Relaxed surfaces of Hf3NiGe3 (C2/m)

Miller indices refer to the conventional cell with roughly a = 9.9 Å, b = 3.9 Å, c = 13.2 Å, beta = 109.8°. A slab's termination, or an adsorbate's site, needn't be the most stable one. Unless it was free, the lattice is the bulk crystal's, which may come from another functional.

A (001) slab (6 Ge, 6 Hf and 2 Ni atoms), relaxed in r2SCAN:
14
Lattice="3.8695 0 0 1.9347 4.9375 0 0 0 25.491" pbc="T T F"
Ge 1.935 0.627 7.348
Hf 1.935 3.496 7.781
Hf 3.869 1.404 9.352
Ge 3.869 4.203 9.513
Hf 1.935 3.454 11.238
Ni 1.935 0.557 11.498
Ge 3.869 1.561 12.173
Ge 3.869 3.88 13.318
Ni 1.935 4.883 13.993
Hf 1.935 1.987 14.253
Ge 3.869 1.238 15.978
Hf 3.869 4.037 16.139
Hf 1.935 1.945 17.71
Ge 1.935 4.814 18.143

A (001) slab with S added as an adsorbate (12 Ge, 12 Hf, 4 Ni and 1 S atoms), relaxed in r2SCAN with the first 20 atoms held:
29
Lattice="1.9347 4.9375 0 -5.8042 4.9375 0 0 0 25.491" pbc="T T F"
Ge -3.869 5.564 6.098
Ge 0 5.564 6.098
Hf -1.935 3.496 6.531
Hf -3.869 8.433 6.531
Hf 0 1.404 8.102
Hf -1.935 6.341 8.102
Ge -3.869 4.203 8.263
Ge 0 4.203 8.263
Hf -1.935 3.454 9.988
Hf -3.869 8.391 9.988
Ni -3.869 5.495 10.248
Ni 0 5.495 10.248
Ge 0 1.561 10.923
Ge -1.935 6.498 10.923
Ge -3.869 3.88 12.068
Ge 0 3.88 12.068
Ni -1.935 4.883 12.743
Ni -3.869 9.821 12.743
Hf -1.935 1.987 13.003
Hf -3.869 6.924 13.003
Ge -1.942 6.177 14.713
Ge 0.009 1.264 14.764
Hf -3.919 4.041 14.847
Hf 0.056 4.061 14.876
Hf -2.003 1.812 16.564
Hf -3.798 6.849 16.554
Ge -1.937 4.494 16.78
Ge -3.844 9.745 16.915
S -1.949 6.33 18.239
